Relaxed surfaces of HfCuCsTe3 (Cmcm)

Miller indices refer to the conventional cell with roughly a = 4.0 Å, b = 16.8 Å, c = 10.8 Å. A slab's termination, or an adsorbate's site, needn't be the most stable one. Unless it was free, the lattice is the bulk crystal's, which may come from another functional.

A (010) slab (8 Cs, 8 Cu, 8 Hf and 24 Te atoms), relaxed in r2SCAN+rVV10 with the first 28 atoms held:
48
Lattice="8.2483 0 0 0 10.8881 0 0 0 33.3603" pbc="T T F"
Hf 0 0 12.46
Hf 4.124 0 12.46
Hf 0 5.444 12.46
Hf 4.124 5.444 12.46
Cu 2.062 2.722 13.028
Cu 6.186 2.722 13.028
Te 0 8.166 13.478
Te 4.124 8.166 13.478
Te 2.062 0.554 14.428
Te 6.186 0.554 14.428
Te 2.062 4.89 14.428
Te 6.186 4.89 14.428
Cs 2.062 8.166 16.629
Cs 6.186 8.166 16.629
Cs 0 2.722 16.731
Cs 4.124 2.722 16.731
Te 0 5.998 18.933
Te 4.124 5.998 18.933
Te 0 10.334 18.933
Te 4.124 10.334 18.933
Te 2.062 2.722 19.882
Te 6.186 2.722 19.882
Cu 0 8.166 20.332
Cu 4.124 8.166 20.332
Hf 2.062 0 20.9
Hf 6.186 0 20.9
Hf 2.062 5.444 20.9
Hf 6.186 5.444 20.9
Cs 8.197 8.166 8.487
Cs 2.098 2.722 8.611
Te 2.08 6.016 10.48
Te 6.165 5.992 10.501
Te 2.08 10.316 10.48
Te 6.165 10.34 10.501
Te 8.212 2.722 11.441
Te 4.164 2.722 11.452
Cu 2.068 8.166 11.904
Cu 6.177 8.166 11.884
Cu 4.133 2.722 21.476
Cu 8.242 2.722 21.456
Te 2.098 8.166 21.919
Te 6.146 8.166 21.908
Te 4.145 0.548 22.859
Te 8.23 0.572 22.88
Te 4.145 4.896 22.859
Te 8.23 4.872 22.88
Cs 8.213 8.166 24.75
Cs 2.114 2.722 24.873

A (001) slab (4 Cs, 4 Cu, 4 Hf and 12 Te atoms), relaxed in r2SCAN+rVV10 with the first 6 atoms held:
24
Lattice="4.1241 0 0 0 16.8789 0 0 0 27.2681" pbc="T T F"
Te 0 1.018 13.634
Cs 2.062 4.169 13.634
Cu 0 7.872 13.634
Te 2.062 9.458 13.634
Cs 0 12.609 13.634
Cu 2.062 16.311 13.634
Te 2.062 7.426 7.904
Cs 0 4.325 8.483
Cu 0 8.613 8.629
Te 2.062 1.528 9.918
Te 0 10.427 10.341
Hf 2.062 8.43 10.605
Hf 0 16.837 11.164
Te 2.062 14.85 11.394
Te 0 6.517 11.476
Te 2.062 14.956 15.792
Te 0 6.411 15.874
Hf 2.062 8.397 16.104
Hf 0 16.87 16.663
Te 2.062 1.988 16.927
Te 0 9.967 17.35
Cu 2.062 0.173 18.639
Cs 2.062 12.764 18.785
Te 0 15.865 19.364

A (130) slab (8 Cs, 8 Cu, 8 Hf and 24 Te atoms), relaxed in r2SCAN+rVV10 with the first 22 atoms held:
48
Lattice="10.4639 0 0 0 10.8881 0 0 0 29.0137" pbc="T T F"
Cs 9.032 8.166 12.042
Te 2.328 8.166 12.242
Te 5.955 5.998 12.344
Te 5.955 10.334 12.344
Hf 3.149 0 12.844
Hf 3.149 5.444 12.844
Te 0.344 0.554 13.344
Te 0.344 4.89 13.344
Te 3.97 2.722 13.446
Cs 7.731 2.722 13.645
Cu 1.472 2.722 14.171
Cu 2.388 8.166 14.842
Cs 6.594 8.166 15.368
Te 10.354 8.166 15.568
Te 3.517 5.998 15.67
Te 3.517 10.334 15.67
Hf 0.711 0 16.17
Hf 0.711 5.444 16.17
Te 8.369 0.554 16.67
Te 8.369 4.89 16.67
Te 1.532 2.722 16.772
Cs 5.293 2.722 16.972
Cs 0.887 8.166 8.5
Te 8.263 5.956 8.824
Te 4.617 8.166 8.841
Te 8.263 10.376 8.824
Cu 7.113 8.166 8.878
Te 6.235 2.722 9.671
Hf 5.67 5.539 9.677
Hf 5.67 10.793 9.677
Te 2.828 0.536 9.998
Cs 10.15 2.722 9.979
Te 2.828 4.908 9.998
Cu 3.888 2.722 10.874
Cu 4.82 8.166 11.436
Cu 9.505 2.722 17.578
Cu 10.436 8.166 18.139
Te 1.033 5.98 19.016
Cs 4.175 8.166 19.035
Te 1.033 10.352 19.016
Hf 8.654 0.095 19.337
Hf 8.654 5.349 19.337
Te 8.089 8.166 19.343
Cu 7.212 2.722 20.135
Te 6.062 0.512 20.19
Te 9.708 2.722 20.172
Te 6.062 4.932 20.19
Cs 2.974 2.722 20.513

A (011) slab (6 Cs, 6 Cu, 6 Hf and 18 Te atoms), relaxed in r2SCAN+rVV10 with the first 14 atoms held:
36
Lattice="4.1241 0 0 0 20.086 0 0 0 30.7199" pbc="T T F"
Cu 2.062 12.231 12.765
Cu 0 3.142 13.38
Te 0 13.564 13.624
Te 2.062 9.88 13.828
Te 0 19.323 14.759
Cs 2.062 16.212 15.332
Hf 2.062 1.19 15.36
Cs 2.062 6.254 15.387
Hf 0 11.233 15.36
Te 0 3.143 15.961
Te 2.062 12.586 16.892
Te 0 8.902 17.095
Cu 0 19.323 17.34
Cu 2.062 10.234 17.955
Cu 0 5.103 8.802
Te 2.062 6.476 8.76
Te 0 2.67 9.262
Te 2.062 12.158 10.125
Hf 2.062 4.205 10.612
Cs 0 8.897 10.7
Te 2.062 15.978 10.782
Hf 0 13.996 10.939
Cs 0 19.271 10.894
Te 0 5.475 12.297
Te 2.062 1.844 12.524
Te 2.062 0.535 18.196
Te 0 16.991 18.423
Cs 0 3.195 19.826
Hf 0 8.47 19.781
Te 2.062 6.488 19.938
Cs 0 13.568 20.02
Hf 2.062 18.261 20.108
Te 2.062 10.308 20.595
Te 0 19.796 21.458
Cu 0 17.363 21.918
Te 2.062 15.989 21.96
